Relaxed structures: P21/m ZrSe3(001) on Fd-3m Bi2Sn2O7(110)

4 cells of ZrSe3(001) on 1 of Bi2Sn2O7(110), with [010] along [1-10]; the film is strained by −0.3% and −2.1% in the plane and +0.9% along its normal. The learned potential PET-MAD placed the film on the substrate, for up to three pairs of terminations. DFT then relaxed up to 6 Å on each side of the interface, with the rest of the substrate held and the rest of the film rigid, and the same atoms of each slab alone.

The interface (20 Bi, 70 O, 72 Se, 20 Sn and 24 Zr atoms), relaxed in r2SCAN+rVV10:
206
Lattice="7.5026 0 0 0 10.6103 0 0 0 61.44" pbc="T T F"
O 1.162 7.92 6.902
O 5.667 8.4 6.972
Bi 3.982 9.717 7.289
Sn 7.355 9.354 7.455
O 1.327 0.117 7.652
O 5.915 0.245 7.716
Bi 1.624 6.994 8.726
O 3.705 0.93 8.847
O 3.426 8.52 8.961
O 4.085 4.672 9.178
Sn 1.729 1.243 9.256
O 7.471 2.264 9.276
O 7.377 5.555 9.322
O 0.13 8.498 9.288
Sn 5.66 1.369 9.367
Bi 5.396 6.329 9.402
O 2.171 2.694 10.653
O 1.603 10.588 10.825
O 5.955 10.568 10.762
O 5.252 2.572 10.9
Bi 0.252 4.082 10.992
Sn 3.759 3.959 11.061
Bi 3.635 9.12 11.193
Sn 7.491 9.263 11.172
O 5.225 5.378 11.441
O 2.199 5.226 11.507
O 1.601 8.015 11.514
O 5.96 7.955 11.481
O 3.751 0 13
Bi 1.876 1.326 13
Bi 5.627 1.326 13
O 0 2.653 13
O 3.751 3.116 13
O 0 5.769 13
Sn 1.876 6.631 13
Sn 5.627 6.631 13
O 3.751 7.494 13
O 0 10.147 13
O 2.203 5.305 14.548
O 5.299 5.305 14.548
O 1.548 7.958 14.548
O 5.955 7.958 14.548
Bi 0 3.979 14.876
Sn 3.751 3.979 14.876
Sn 0 9.284 14.876
Bi 3.751 9.284 14.876
O 1.548 0 15.204
O 5.955 0 15.204
O 2.203 2.653 15.204
O 5.299 2.653 15.204
O 3.751 0.463 16.752
Sn 1.876 1.326 16.752
Sn 5.627 1.326 16.752
O 0 2.189 16.752
O 3.751 4.842 16.752
O 0 5.305 16.752
Bi 1.876 6.631 16.752
Bi 5.627 6.631 16.752
O 3.751 7.958 16.752
O 0 8.421 16.752
O 1.548 0 18.3
O 5.955 0 18.3
O 2.203 2.653 18.3
O 5.299 2.653 18.3
Bi 0 3.979 18.627
Sn 3.751 3.979 18.627
Sn 0 9.284 18.627
Bi 3.751 9.284 18.627
O 2.203 5.305 18.955
O 5.299 5.305 18.955
O 1.548 7.958 18.955
O 5.955 7.958 18.955
Bi 1.678 1.154 20.419
O 7.371 2.635 20.524
O 0.01 5.768 20.454
Sn 1.861 6.598 20.501
Sn 5.67 6.615 20.481
O 3.759 7.449 20.517
O 0.126 10.14 20.491
O 3.572 10.515 20.534
Bi 5.439 1.595 20.571
O 3.853 3.234 20.579
O 2.188 5.236 22.015
O 1.61 8.02 21.966
O 6.006 7.996 21.951
O 5.249 5.424 22.093
Bi 3.683 9.06 22.234
Sn 0.019 9.278 22.35
Sn 3.771 4.056 22.549
Bi 0.283 4.037 22.639
O 1.564 0.052 22.678
O 5.212 2.599 22.707
O 5.972 10.549 22.761
O 2.196 2.845 23.113
Bi 5.485 6.423 24.132
Sn 5.677 1.308 24.167
O 0.191 8.485 24.223
Sn 1.759 1.236 24.288
O 7.467 2.226 24.276
O 7.402 5.467 24.275
O 4.074 4.852 24.395
O 3.444 8.396 24.492
O 3.734 0.866 24.649
Bi 1.69 6.949 24.765
O 5.958 0.175 25.811
O 1.374 0.079 25.864
Sn 7.405 9.303 26.083
Bi 4.016 9.615 26.146
O 5.705 8.256 26.389
O 1.25 7.886 26.603
Se 3.44 1.346 29.041
Se 7.192 4.502 29
Se 3.432 6.669 29.015
Se 7.205 9.786 29.053
Se 3.435 4.32 29.23
Se 7.188 1.53 29.254
Se 7.174 6.84 29.261
Se 3.418 9.608 29.374
Zr 1.557 0.301 30.819
Zr 5.308 0.29 30.808
Zr 1.554 5.587 30.762
Zr 5.31 5.581 30.765
Se 1.559 2.941 31.797
Se 5.311 2.935 31.796
Se 1.554 8.243 31.802
Se 5.315 8.241 31.8
Se 3.438 0.297 32.803
Se 7.183 0.274 32.798
Se 3.433 5.597 32.772
Se 7.186 5.579 32.777
Zr 3.435 2.937 33.792
Zr 7.186 2.937 33.792
Zr 3.435 8.242 33.792
Zr 7.186 8.242 33.792
Se 1.569 1.766 35.422
Se 5.32 1.766 35.422
Se 1.549 4.094 35.449
Se 5.3 4.094 35.449
Se 1.569 7.071 35.422
Se 5.32 7.071 35.422
Se 1.549 9.399 35.449
Se 5.3 9.399 35.449
Se 3.437 0.329 38.684
Se 7.189 0.329 38.684
Se 3.431 2.66 38.716
Se 7.183 2.66 38.716
Se 3.437 5.635 38.684
Se 7.189 5.635 38.684
Se 3.431 7.965 38.716
Se 7.183 7.965 38.716
Zr 1.559 1.488 40.342
Zr 5.31 1.488 40.342
Zr 1.559 6.793 40.342
Zr 5.31 6.793 40.342
Se 1.559 4.141 41.341
Se 5.31 4.141 41.341
Se 1.559 9.446 41.341
Se 5.31 9.446 41.341
Se 3.434 1.49 42.341
Se 7.186 1.49 42.341
Se 3.434 6.796 42.341
Se 7.186 6.796 42.341
Zr 3.435 4.145 43.339
Zr 7.186 4.145 43.339
Zr 3.435 9.45 43.339
Zr 7.186 9.45 43.339
Se 1.569 2.974 44.968
Se 5.32 2.974 44.968
Se 1.549 5.303 44.995
Se 5.3 5.303 44.995
Se 1.569 8.279 44.968
Se 5.32 8.279 44.968
Se 1.549 10.608 44.995
Se 5.3 10.608 44.995
Se 3.437 1.538 48.231
Se 7.189 1.538 48.231
Se 3.437 6.843 48.231
Se 7.189 6.843 48.231
Se 3.431 3.868 48.263
Se 7.183 3.868 48.263
Se 3.431 9.173 48.263
Se 7.183 9.173 48.263
Zr 1.559 2.696 49.889
Zr 5.31 2.696 49.889
Zr 1.559 8.001 49.889
Zr 5.31 8.001 49.889
Se 1.562 0.045 50.897
Se 5.313 0.045 50.897
Se 1.562 5.351 50.897
Se 5.313 5.351 50.897
Se 3.437 2.698 51.874
Se 7.188 2.698 51.874
Se 3.437 8.003 51.874
Se 7.188 8.003 51.874
Zr 3.435 0.047 52.891
Zr 7.186 0.047 52.891
Zr 3.435 5.352 52.891
Zr 7.186 5.352 52.891
Se 1.547 1.215 54.532
Se 5.298 1.215 54.532
Se 1.566 4.178 54.523
Se 5.318 4.178 54.523
Se 1.547 6.52 54.532
Se 5.298 6.52 54.532
Se 1.566 9.483 54.523
Se 5.318 9.483 54.523

The strained slab of P21/m ZrSe3(001) alone (72 Se and 24 Zr atoms), relaxed in r2SCAN+rVV10:
96
Lattice="7.5026 0 0 0 10.6103 0 0 0 38.4" pbc="T T F"
Se 3.439 1.446 6.526
Se 7.19 1.445 6.524
Se 3.448 4.396 6.511
Se 7.199 4.395 6.512
Se 3.439 6.752 6.526
Se 7.19 6.75 6.524
Se 3.448 9.701 6.511
Se 7.199 9.7 6.513
Zr 1.568 0.263 8.155
Zr 5.319 0.263 8.155
Zr 1.568 5.568 8.155
Zr 5.319 5.568 8.155
Se 1.568 2.916 9.161
Se 5.319 2.916 9.161
Se 1.568 8.222 9.161
Se 5.319 8.222 9.161
Se 3.444 0.262 10.152
Se 7.195 0.263 10.152
Se 3.443 5.567 10.152
Se 7.195 5.568 10.152
Zr 3.443 2.916 11.155
Zr 7.195 2.916 11.155
Zr 3.443 8.221 11.155
Zr 7.195 8.221 11.155
Se 1.578 1.745 12.784
Se 5.329 1.745 12.784
Se 1.558 4.073 12.811
Se 5.309 4.073 12.811
Se 1.578 7.05 12.784
Se 5.329 7.05 12.784
Se 1.558 9.378 12.811
Se 5.309 9.378 12.811
Se 3.446 0.308 16.046
Se 7.198 0.308 16.046
Se 3.446 5.614 16.046
Se 7.198 5.614 16.046
Se 3.44 2.639 16.078
Se 7.192 2.639 16.078
Se 3.44 7.944 16.078
Se 7.192 7.944 16.078
Zr 1.568 1.466 17.704
Zr 5.319 1.466 17.704
Zr 1.568 6.772 17.704
Zr 5.319 6.772 17.704
Se 1.568 4.12 18.703
Se 5.319 4.12 18.703
Se 1.568 9.425 18.703
Se 5.319 9.425 18.703
Se 3.443 1.469 19.703
Se 7.195 1.469 19.703
Se 3.443 6.775 19.703
Se 7.195 6.775 19.703
Zr 3.443 4.124 20.701
Zr 7.195 4.124 20.701
Zr 3.443 9.429 20.701
Zr 7.195 9.429 20.701
Se 1.578 2.953 22.331
Se 5.329 2.953 22.331
Se 1.578 8.258 22.331
Se 5.329 8.258 22.331
Se 1.558 5.282 22.358
Se 5.309 5.282 22.358
Se 1.558 10.587 22.358
Se 5.309 10.587 22.358
Se 3.446 1.517 25.593
Se 7.198 1.517 25.593
Se 3.44 3.847 25.625
Se 7.192 3.847 25.625
Se 3.446 6.822 25.593
Se 7.198 6.822 25.593
Se 3.44 9.152 25.625
Se 7.192 9.152 25.625
Zr 1.568 2.675 27.251
Zr 5.319 2.675 27.251
Zr 1.568 7.98 27.251
Zr 5.319 7.98 27.251
Se 1.571 0.025 28.259
Se 5.322 0.025 28.259
Se 1.571 5.33 28.259
Se 5.322 5.33 28.259
Se 3.446 2.677 29.236
Se 7.197 2.677 29.236
Se 3.446 7.982 29.236
Se 7.197 7.982 29.236
Zr 3.444 0.026 30.253
Zr 7.195 0.026 30.253
Zr 3.444 5.331 30.253
Zr 7.195 5.331 30.253
Se 1.556 1.194 31.894
Se 5.307 1.194 31.894
Se 1.575 4.157 31.886
Se 5.327 4.157 31.886
Se 1.556 6.499 31.894
Se 5.307 6.499 31.894
Se 1.575 9.462 31.886
Se 5.327 9.462 31.886
